Relaxed surfaces of SiAl5HfTi (Pmm2)

Miller indices refer to the conventional cell with roughly a = 3.8 Å, b = 3.8 Å, c = 8.6 Å. A slab's termination, or an adsorbate's site, needn't be the most stable one. Unless it was free, the lattice is the bulk crystal's, which may come from another functional.

A (112) slab (25 Al, 5 Hf, 5 Si and 5 Ti atoms), relaxed in r2SCAN with the first 8 atoms held:
40
Lattice="5.4316 0 0 0.0209 10.1572 0 0 0 24.2707" pbc="T T F"
Al 4.058 3.263 12.108
Si 2.705 5.776 12.091
Al 5.421 5.785 12.097
Hf 1.353 8.313 12.09
Al 2.695 0.795 12.153
Al 5.411 0.794 12.152
Ti 1.342 3.332 12.152
Al 4.068 8.457 12.181
Al 4.141 1.427 7.372
Al 4.083 6.24 7.365
Hf 1.413 1.027 7.528
Al 0.079 3.774 7.513
Al 2.697 3.773 7.503
Al 5.443 8.645 7.512
Si 2.589 8.615 7.649
Ti 1.364 6.221 7.687
Hf 4.067 9.792 9.723
Al 0.011 2.232 9.814
Al 2.71 2.238 9.823
Al 1.372 4.662 9.832
Ti 4.089 4.788 9.838
Si 0.017 7.204 9.815
Al 2.739 7.209 9.839
Al 1.355 9.84 9.868
Al 1.323 1.863 14.373
Ti 4.04 1.883 14.429
Si 5.431 4.347 14.384
Al 2.704 4.356 14.391
Hf 4.076 6.846 14.441
Al 1.36 7.071 14.507
Al 2.716 9.513 14.477
Al 5.427 9.521 14.483
Si 2.571 2.851 16.546
Ti 1.351 0.507 16.646
Al 5.352 2.908 16.659
Hf 1.349 5.405 16.66
Al 0.046 8.011 16.8
Al 2.685 8.024 16.814
Al 4.074 0.325 16.851
Al 4.064 5.467 17.072

A (101) slab (30 Al, 6 Hf, 6 Si and 6 Ti atoms), relaxed in r2SCAN with the first 20 atoms held:
48
Lattice="7.6667 0 0 0 9.4061 0 0 0 25.5901" pbc="T T F"
Al 1.917 4.301 11.011
Al 5.75 4.301 11.011
Al 0 9.129 11.067
Al 3.833 9.129 11.067
Al 1.917 1.634 11.924
Al 5.75 1.634 11.924
Si 0 6.231 11.877
Si 3.833 6.231 11.877
Ti 0 3.589 12.801
Ti 3.833 3.589 12.801
Hf 1.917 8.187 12.753
Hf 5.75 8.187 12.753
Al 1.917 5.453 13.637
Al 5.75 5.453 13.637
Al 0 0.845 13.679
Al 3.833 0.845 13.679
Al 1.917 2.727 14.523
Al 5.75 2.727 14.523
Al 0 7.555 14.579
Al 3.833 7.555 14.579
Al 7.656 2.061 7.592
Al 1.951 6.413 7.71
Al 5.6 3.348 8.386
Al 2.042 3.375 8.372
Si 0.011 7.774 8.582
Si 3.836 7.841 8.558
Hf 1.864 0.339 9.114
Hf 5.806 0.354 9.131
Ti 0.03 5.15 9.329
Ti 3.803 5.199 9.393
Al 3.827 2.379 10.114
Al 5.758 6.999 10.081
Al 0.003 2.438 10.192
Al 1.914 7.053 10.25
Si 3.834 4.659 15.26
Al 5.743 0.017 15.402
Si 7.663 4.709 15.366
Al 1.929 0.072 15.515
Ti 7.655 1.954 16.183
Ti 3.845 2.1 16.272
Hf 1.958 6.576 16.332
Hf 5.707 6.567 16.339
Al 1.595 3.779 17.194
Al 6.062 3.762 17.223
Al 7.656 8.621 17.2
Al 3.852 8.679 17.198
Al 3.821 4.861 17.765
Al 5.783 0.961 17.896

A (011) slab (30 Al, 6 Hf, 6 Si and 6 Ti atoms), relaxed in r2SCAN with the first 20 atoms held:
48
Lattice="7.6962 0 0 0 9.4001 0 0 0 25.5562" pbc="T T F"
Al 0 5.866 11
Al 3.848 5.866 11
Al 1.924 1.04 11.056
Al 5.772 1.04 11.056
Al 1.924 3.925 11.867
Al 5.772 3.925 11.867
Al 0 8.531 11.909
Al 3.848 8.531 11.909
Hf 0 1.978 12.736
Hf 3.848 1.978 12.736
Ti 1.924 6.572 12.784
Ti 5.772 6.572 12.784
Si 0 4.716 13.613
Si 3.848 4.716 13.613
Al 1.924 9.311 13.66
Al 5.772 9.311 13.66
Al 0 7.429 14.5
Al 3.848 7.429 14.5
Al 1.924 2.604 14.556
Al 5.772 2.604 14.556
Al 1.933 8.181 7.615
Al 7.666 3.991 7.721
Al 5.732 2.368 8.433
Al 7.577 6.812 8.363
Al 3.98 6.852 8.386
Al 1.947 2.416 8.462
Hf 0.051 0.377 9.166
Hf 3.799 0.361 9.189
Ti 1.933 5.06 9.339
Ti 5.768 5.008 9.389
Si 3.846 3.2 10.046
Al 5.781 7.775 10.109
Si 7.693 3.125 10.178
Al 1.918 7.717 10.195
Al 5.774 5.468 15.218
Al 3.837 0.718 15.38
Al 1.927 5.429 15.373
Al 0.006 0.672 15.486
Ti 1.93 8.092 16.235
Hf 3.903 3.557 16.331
Hf 7.641 3.564 16.329
Ti 5.778 8.049 16.255
Si 0.086 6.353 16.947
Si 3.76 6.387 16.969
Al 5.756 1.434 17.165
Al 1.932 1.516 17.201
Al 5.771 5.261 17.823
Al 3.817 9.203 17.898

A (100) slab (15 Al, 3 Hf, 3 Si and 3 Ti atoms), relaxed in r2SCAN with the first 8 atoms held:
24
Lattice="3.8333 0 0 0 8.5829 0 0 0 24.6203" pbc="T T F"
Hf 1.917 2.114 11.348
Al 0 4.376 11.348
Al 1.917 6.439 11.348
Si 0 8.554 11.348
Al 0 2.285 13.272
Al 1.917 4.378 13.272
Ti 0 6.522 13.272
Al 1.917 8.564 13.272
Hf 1.917 2.033 7.445
Al 0 4.323 7.402
Al 1.917 6.619 7.493
Si 0 0.026 7.628
Al 1.917 4.378 9.331
Al 0 2.305 9.383
Ti 0 6.521 9.429
Al 1.917 0.002 9.459
Hf 1.917 2.097 15.225
Al 1.917 6.389 15.181
Si 0 8.531 15.177
Al 0 4.332 15.275
Ti 0 6.52 17.018
Al 1.917 8.471 17.145
Al 0 1.777 17.223
Al 1.917 4.4 17.152
